Relaxed structures: Pm-3m TbHg(100) on Fm-3m BaF2(111)

6 cells of TbHg(100) on 5 of BaF2(111), with [001] along [1-21]; the film is strained by +2.0% and −1.8% in the plane and +0.0% along its normal. The learned potential PET-MAD placed the film on the substrate, for up to three pairs of terminations. DFT then relaxed up to 6 Å on each side of the interface, with the rest of the substrate held and the rest of the film rigid, and the same atoms of each slab alone.

The interface (30 Ba, 60 F, 24 Hg and 24 Tb atoms), relaxed in r2SCAN+rVV10:
138
Lattice="0 7.5386 0 -10.881 -3.7693 0 0 0 48" pbc="T T F"
F -8.704 -0.002 6.657
F -4.352 -0.002 6.657
F -6.528 3.768 6.657
F -2.176 3.768 6.657
F 0 7.537 6.657
Ba -8.708 -2.518 7.482
Ba -6.532 1.251 7.482
Ba -2.179 1.251 7.482
Ba -4.355 5.02 7.482
Ba -0.003 5.02 7.482
F -6.529 -1.26 8.39
F -8.706 2.509 8.39
F -4.353 2.509 8.39
F -0.001 2.509 8.39
F -2.177 6.278 8.39
F -8.704 -2.511 10.126
F -6.528 1.258 10.126
F -2.175 1.258 10.126
F -4.352 5.028 10.126
F 0.001 5.027 10.126
Ba -6.533 -1.257 11.036
Ba -8.709 2.512 11.036
Ba -4.357 2.512 11.036
Ba -0.004 2.512 11.036
Ba -2.181 6.282 11.036
F -8.705 0 11.937
F -4.352 0 11.937
F 0 0 11.937
F -6.529 3.769 11.937
F -2.176 3.769 11.937
F -6.529 -1.256 13.714
F -8.705 2.513 13.714
F -4.352 2.513 13.714
F 0 2.513 13.714
F -2.176 6.282 13.714
Ba -8.705 0 14.602
Ba -4.352 0 14.602
Ba 0 0 14.602
Ba -6.529 3.769 14.602
Ba -2.176 3.769 14.602
F -8.705 -2.513 15.491
F -6.529 1.256 15.491
F -2.176 1.256 15.491
F -4.352 5.026 15.491
F 0 5.026 15.491
F -8.705 0 17.268
F -4.352 0 17.268
F 0 0 17.268
F -6.529 3.769 17.268
F -2.176 3.769 17.268
Ba -8.705 -2.513 18.156
Ba -6.529 1.256 18.156
Ba -2.176 1.256 18.156
Ba -4.352 5.026 18.156
Ba 0 5.026 18.156
F -6.529 -1.256 19.044
F -8.705 2.513 19.044
F -4.352 2.513 19.044
F 0 2.513 19.044
F -2.176 6.282 19.044
F -8.705 -2.513 20.821
F -6.529 1.256 20.821
F -2.176 1.256 20.821
F -4.352 5.026 20.821
F 0 5.026 20.821
Ba -10.869 -1.253 21.679
Ba -6.529 -1.273 21.716
Ba -4.378 2.523 21.749
Ba -2.188 6.285 21.677
Ba -8.68 2.523 21.75
F -8.682 0.008 22.635
F -4.375 0.006 22.631
F -2.168 3.759 22.561
F -0.009 7.529 22.561
F -6.529 3.791 22.669
F -10.834 -1.268 24.317
F -2.226 6.269 24.314
F -6.532 -1.291 24.402
F -4.386 2.545 24.441
F -8.675 2.552 24.445
Ba -0.099 -0.027 25.196
Ba -2.082 3.742 25.194
Ba -8.657 -0.02 25.287
Ba -4.4 -0.025 25.282
Ba -6.53 3.862 25.526
F -10.719 1.29 26.201
F -2.342 1.297 26.198
F -9.024 -2.481 26.294
F -6.528 1.307 26.324
F -4.064 5.03 26.273
Tb -9.688 -2.395 28.471
Tb -2.357 1.326 28.472
Tb -10.731 1.367 28.472
Tb -3.404 5.126 28.454
Tb -6.527 1.2 28.581
Tb -6.533 5.165 29.453
Hg -8.612 -0.222 30.243
Hg -8.5 2.937 30.193
Hg -4.574 2.92 30.19
Hg -4.469 -0.243 30.272
Hg -1.084 3.236 30.537
Hg -1.113 7.01 30.581
Tb -10.088 -2.408 32.206
Tb -2.984 5.11 32.202
Tb -6.539 1.326 32.279
Tb -10.211 1.376 32.386
Tb -2.856 1.38 32.393
Tb -6.537 5.1 32.487
Hg -8.349 -0.527 34.166
Hg -4.722 -0.527 34.166
Hg -8.349 3.242 34.166
Hg -4.722 3.242 34.166
Hg -1.095 3.242 34.166
Hg -1.095 7.012 34.166
Tb -10.163 -2.412 36.013
Tb -10.163 1.358 36.013
Tb -6.536 1.358 36.013
Tb -2.909 1.358 36.013
Tb -6.536 5.127 36.013
Tb -2.909 5.127 36.013
Hg -8.347 -0.521 37.855
Hg -4.72 -0.521 37.855
Hg -8.347 3.248 37.855
Hg -4.72 3.248 37.855
Hg -1.093 3.248 37.855
Hg -1.093 7.017 37.855
Tb -10.164 -2.417 39.735
Tb -10.164 1.353 39.735
Tb -6.537 1.353 39.735
Tb -2.91 1.353 39.735
Tb -6.537 5.122 39.735
Tb -2.91 5.122 39.735
Hg -8.352 -0.534 41.383
Hg -4.725 -0.534 41.383
Hg -8.352 3.235 41.383
Hg -4.725 3.235 41.383
Hg -1.098 3.235 41.383
Hg -1.098 7.005 41.383

The strained slab of Pm-3m TbHg(100) alone (24 Hg and 24 Tb atoms), relaxed in r2SCAN+rVV10:
48
Lattice="0 7.5386 0 -10.881 -3.7693 0 0 0 25.92" pbc="T T F"
Tb -10.184 -2.323 6.666
Tb -10.184 1.445 6.665
Tb -6.557 1.445 6.665
Tb -2.93 1.446 6.666
Tb -6.557 5.215 6.665
Tb -2.931 5.214 6.666
Hg -8.37 -0.438 8.232
Hg -4.744 -0.439 8.232
Hg -8.371 3.33 8.23
Hg -4.745 3.33 8.233
Hg -1.117 3.33 8.233
Hg -1.116 7.099 8.231
Tb -10.184 -2.325 10.249
Tb -10.184 1.445 10.249
Tb -6.557 1.445 10.249
Tb -2.93 1.444 10.249
Tb -6.558 5.214 10.249
Tb -2.93 5.214 10.249
Hg -8.371 -0.44 12.076
Hg -4.744 -0.44 12.076
Hg -8.371 3.329 12.076
Hg -4.744 3.329 12.076
Hg -1.117 3.329 12.076
Hg -1.117 7.098 12.076
Tb -10.184 -2.325 13.923
Tb -10.184 1.444 13.923
Tb -6.557 1.444 13.923
Tb -2.93 1.444 13.923
Tb -6.557 5.214 13.923
Tb -2.93 5.214 13.923
Hg -8.369 -0.435 15.765
Hg -4.742 -0.435 15.765
Hg -8.369 3.334 15.765
Hg -4.742 3.334 15.765
Hg -1.115 3.334 15.765
Hg -1.115 7.104 15.765
Tb -10.186 -2.33 17.645
Tb -10.186 1.439 17.645
Tb -6.559 1.439 17.645
Tb -2.932 1.439 17.645
Tb -6.559 5.209 17.645
Tb -2.932 5.209 17.645
Hg -8.373 -0.447 19.293
Hg -4.746 -0.447 19.293
Hg -8.373 3.322 19.293
Hg -4.746 3.322 19.293
Hg -1.119 3.322 19.293
Hg -1.119 7.091 19.293

The interface (30 Ba, 60 F, 24 Hg and 24 Tb atoms), relaxed in r2SCAN+rVV10:
138
Lattice="0 7.5386 0 -10.881 -3.7693 0 0 0 48" pbc="T T F"
F -8.704 -0.002 6.657
F -4.352 -0.002 6.657
F -6.528 3.768 6.657
F -2.176 3.768 6.657
F 0 7.537 6.657
Ba -8.708 -2.518 7.483
Ba -6.532 1.251 7.483
Ba -2.179 1.251 7.483
Ba -4.355 5.02 7.483
Ba -0.003 5.02 7.483
F -6.529 -1.26 8.39
F -8.706 2.509 8.39
F -4.353 2.509 8.39
F -0.001 2.509 8.39
F -2.177 6.278 8.39
F -8.704 -2.511 10.127
F -6.528 1.258 10.127
F -2.175 1.258 10.127
F -4.352 5.028 10.127
F 0.001 5.027 10.127
Ba -6.533 -1.257 11.036
Ba -8.709 2.512 11.036
Ba -4.357 2.512 11.036
Ba -0.004 2.512 11.036
Ba -2.181 6.282 11.036
F -8.705 0 11.938
F -4.352 0 11.938
F 0 0 11.938
F -6.529 3.769 11.938
F -2.176 3.769 11.938
F -6.529 -1.256 13.714
F -8.705 2.513 13.714
F -4.352 2.513 13.714
F 0 2.513 13.714
F -2.176 6.282 13.714
Ba -8.705 0 14.603
Ba -4.352 0 14.603
Ba 0 0 14.603
Ba -6.529 3.769 14.603
Ba -2.176 3.769 14.603
F -8.705 -2.513 15.491
F -6.529 1.256 15.491
F -2.176 1.256 15.491
F -4.352 5.026 15.491
F 0 5.026 15.491
F -8.705 0 17.268
F -4.352 0 17.268
F 0 0 17.268
F -6.529 3.769 17.268
F -2.176 3.769 17.268
Ba -8.705 -2.513 18.157
Ba -6.529 1.256 18.157
Ba -2.176 1.256 18.157
Ba -4.352 5.026 18.157
Ba 0 5.026 18.157
F -6.529 -1.256 19.045
F -8.705 2.513 19.045
F -4.352 2.513 19.045
F 0 2.513 19.045
F -2.176 6.282 19.045
F -8.705 -2.513 20.822
F -6.529 1.256 20.822
F -2.176 1.256 20.822
F -4.352 5.026 20.822
F 0 5.026 20.822
Ba -6.528 -1.254 21.72
Ba -8.705 2.517 21.715
Ba -4.352 2.516 21.717
Ba 0.001 2.514 21.722
Ba -2.175 6.286 21.716
F -8.703 0.008 22.626
F -4.352 0.005 22.628
F 0 0 22.632
F -6.527 3.772 22.629
F -2.175 3.777 22.626
F -10.879 -1.249 24.368
F -6.527 -1.244 24.367
F -8.698 2.533 24.365
F -4.345 2.53 24.366
F -2.182 6.301 24.365
Ba -8.7 0.031 25.266
Ba -4.348 0.016 25.27
Ba -10.879 3.768 25.279
Ba -6.527 3.775 25.272
Ba -2.175 3.795 25.265
F -8.706 -2.486 26.041
F -0.004 5.043 26.023
F -6.501 1.28 26.052
F -2.16 1.284 26.056
F -4.372 5.053 26.068
Hg -8.936 -2.116 28.559
Hg -1.617 1.696 28.56
Hg -5.286 1.772 28.595
Hg -5.297 5.46 28.567
Hg -1.619 5.545 28.647
Hg -8.906 1.81 28.675
Tb -10.71 -0.2 30.248
Tb -7.101 -0.197 30.232
Tb -3.491 -0.157 30.286
Tb -7.068 3.624 30.348
Tb -3.439 3.582 30.276
Tb -10.728 3.647 30.369
Hg -8.9 1.689 32.205
Hg -5.283 1.706 32.219
Hg -5.26 5.521 32.234
Hg -1.649 5.481 32.207
Hg -8.893 -2.002 32.27
Hg -1.663 1.745 32.26
Tb -10.715 -0.152 34.052
Tb -7.088 -0.152 34.052
Tb -3.461 -0.152 34.052
Tb -10.715 3.617 34.052
Tb -7.088 3.617 34.052
Tb -3.461 3.617 34.052
Hg -8.902 -2.037 35.899
Hg -8.902 1.733 35.899
Hg -5.275 1.733 35.899
Hg -1.648 1.733 35.899
Hg -5.275 5.502 35.899
Hg -1.648 5.502 35.899
Tb -10.715 -0.154 37.703
Tb -7.088 -0.154 37.703
Tb -3.461 -0.154 37.703
Tb -10.715 3.615 37.703
Tb -7.088 3.615 37.703
Tb -3.461 3.615 37.703
Hg -8.902 -2.033 39.678
Hg -8.902 1.736 39.678
Hg -5.275 1.736 39.678
Hg -1.648 1.736 39.678
Hg -5.275 5.505 39.678
Hg -1.648 5.505 39.678
Tb -10.714 -0.155 41.337
Tb -7.088 -0.154 41.337
Tb -3.461 -0.154 41.337
Tb -10.714 3.615 41.337
Tb -7.088 3.615 41.337
Tb -3.461 3.615 41.337

The strained slab of Pm-3m TbHg(100) alone (24 Hg and 24 Tb atoms), relaxed in r2SCAN+rVV10:
48
Lattice="0 7.5386 0 -10.881 -3.7693 0 0 0 25.92" pbc="T T F"
Hg -8.899 -2.012 6.58
Hg -8.899 1.758 6.58
Hg -5.272 1.758 6.58
Hg -1.645 1.758 6.58
Hg -5.272 5.527 6.58
Hg -1.645 5.527 6.58
Tb -10.712 -0.127 8.247
Tb -7.085 -0.127 8.247
Tb -3.458 -0.127 8.247
Tb -10.712 3.642 8.247
Tb -7.085 3.642 8.247
Tb -3.458 3.642 8.247
Hg -8.898 -2.01 10.178
Hg -8.898 1.759 10.178
Hg -5.271 1.759 10.178
Hg -1.644 1.759 10.178
Hg -5.271 5.529 10.178
Hg -1.644 5.529 10.178
Tb -10.712 -0.125 12
Tb -7.085 -0.125 12
Tb -3.458 -0.125 12
Tb -10.712 3.644 12
Tb -7.085 3.644 12
Tb -3.458 3.644 12
Hg -8.898 -2.01 13.847
Hg -8.898 1.76 13.847
Hg -5.271 1.76 13.847
Hg -1.644 1.76 13.847
Hg -5.271 5.529 13.847
Hg -1.644 5.529 13.847
Tb -10.711 -0.127 15.651
Tb -7.084 -0.128 15.651
Tb -3.457 -0.127 15.651
Tb -10.711 3.642 15.651
Tb -7.084 3.642 15.651
Tb -3.457 3.642 15.651
Hg -8.899 -2.006 17.625
Hg -8.899 1.763 17.625
Hg -5.271 1.763 17.625
Hg -1.644 1.763 17.625
Hg -5.271 5.532 17.625
Hg -1.644 5.532 17.625
Tb -10.711 -0.128 19.285
Tb -7.084 -0.128 19.285
Tb -3.457 -0.128 19.285
Tb -10.711 3.642 19.285
Tb -7.084 3.642 19.285
Tb -3.457 3.642 19.285
